Relaxed structures: KPtO6I

In KPtO6I, every K atom was replaced by Na, Rb or Cs. Each began in the structure of KPtO6I, and the atoms and the lattice relaxed within its symmetry.

KPtO6I (P312), relaxed in LDA (VASP):
{"group": "P312", "cell": {"a": 5.165, "c": 5.788}, "sites": [["I", "1f", "2/3", "1/3", 0.5], ["K", "1a", 0, 0, 0], ["O", "6l", 0.3725, 0.0105, 0.6837], ["Pt", "1d", "1/3", "2/3", 0.5]]}

KPtO6I (P312), relaxed in WC (SIESTA):
{"group": "P312", "cell": {"a": 5.272, "c": 5.947}, "sites": [["I", "1f", "2/3", "1/3", 0.5], ["K", "1a", 0, 0, 0], ["O", "6l", 0.0021, 0.3674, 0.6836], ["Pt", "1d", "1/3", "2/3", 0.5]]}

NaPtO6I (P312), relaxed in r2SCAN (our DFT code):
{"group": "P312", "cell": {"a": 5.168, "c": 5.096}, "sites": [["I", "1f", "2/3", "1/3", 0.5], ["Na", "1a", 0, 0, 0], ["O", "6l", 0.3717, 0.0143, 0.7078], ["Pt", "1d", "1/3", "2/3", 0.5]]}

NaPtO6I (P312), relaxed in LDA (VASP):
{"group": "P312", "cell": {"a": 5.154, "c": 4.906}, "sites": [["I", "1f", "2/3", "1/3", 0.5], ["Na", "1a", 0, 0, 0], ["O", "6l", 0.3689, 0.0101, 0.7149], ["Pt", "1d", "1/3", "2/3", 0.5]]}

NaPtO6I (P312), relaxed in WC (SIESTA):
{"group": "P312", "cell": {"a": 5.27, "c": 5.067}, "sites": [["I", "1f", "2/3", "1/3", 0.5], ["Na", "1a", 0, 0, 0], ["O", "6l", 0.0027, 0.366, 0.7143], ["Pt", "1d", "1/3", "2/3", 0.5]]}

RbPtO6I (P312), relaxed in LDA (VASP):
{"group": "P312", "cell": {"a": 5.169, "c": 6.167}, "sites": [["I", "1f", "2/3", "1/3", 0.5], ["O", "6l", 0.3732, 0.0105, 0.6728], ["Pt", "1d", "1/3", "2/3", 0.5], ["Rb", "1a", 0, 0, 0]]}

RbPtO6I (P312), relaxed in WC (SIESTA):
{"group": "P312", "cell": {"a": 5.277, "c": 6.281}, "sites": [["I", "1f", "2/3", "1/3", 0.5], ["O", "6l", 0.0021, 0.3682, 0.6742], ["Pt", "1d", "1/3", "2/3", 0.5], ["Rb", "1a", 0, 0, 0]]}

CsPtO6I (P312), relaxed in r2SCAN (our DFT code):
{"group": "P312", "cell": {"a": 5.193, "c": 6.858}, "sites": [["Cs", "1a", 0, 0, 0], ["I", "1f", "2/3", "1/3", 0.5], ["O", "6l", 0.3764, 0.0146, 0.656], ["Pt", "1d", "1/3", "2/3", 0.5]]}

CsPtO6I (P312), relaxed in LDA (VASP):
{"group": "P312", "cell": {"a": 5.173, "c": 6.588}, "sites": [["Cs", "1a", 0, 0, 0], ["I", "1f", "2/3", "1/3", 0.5], ["O", "6l", 0.3736, 0.0104, 0.662], ["Pt", "1d", "1/3", "2/3", 0.5]]}

CsPtO6I (P312), relaxed in r2SCAN+D3(BJ)-ATM (our DFT code):
{"group": "P312", "cell": {"a": 5.183, "c": 6.819}, "sites": [["Cs", "1a", 0, 0, 0], ["I", "1f", "2/3", "1/3", 0.5], ["O", "6l", 0.3761, 0.0146, 0.6569], ["Pt", "1d", "1/3", "2/3", 0.5]]}

CsPtO6I (P312), relaxed in WC (SIESTA):
{"group": "P312", "cell": {"a": 5.282, "c": 6.649}, "sites": [["Cs", "1a", 0, 0, 0], ["I", "1f", "2/3", "1/3", 0.5], ["O", "6l", 0.0022, 0.3685, 0.6648], ["Pt", "1d", "1/3", "2/3", 0.5]]}

RbPtO6I (P312), held on the lattice of KPtO6I, relaxed in r2SCAN (our DFT code):
{"group": "P312", "cell": {"a": 5.184, "c": 6.018}, "sites": [["I", "1f", "2/3", "1/3", 0.5], ["O", "6l", 0.3773, 0.0147, 0.6767], ["Pt", "1d", "1/3", "2/3", 0.5], ["Rb", "1a", 0, 0, 0]]}

RbPtO6I (P312), held on the lattice of KPtO6I, relaxed in LDA (VASP):
{"group": "P312", "cell": {"a": 5.165, "c": 5.788}, "sites": [["I", "1f", "2/3", "1/3", 0.5], ["O", "6l", 0.375, 0.0107, 0.6833], ["Pt", "1d", "1/3", "2/3", 0.5], ["Rb", "1a", 0, 0, 0]]}

RbPtO6I (P312), held on the lattice of KPtO6I, relaxed in WC (SIESTA):
{"group": "P312", "cell": {"a": 5.273, "c": 5.946}, "sites": [["I", "1f", "2/3", "1/3", 0.5], ["O", "6l", 0.0018, 0.3693, 0.6833], ["Pt", "1d", "1/3", "2/3", 0.5], ["Rb", "1a", 0, 0, 0]]}
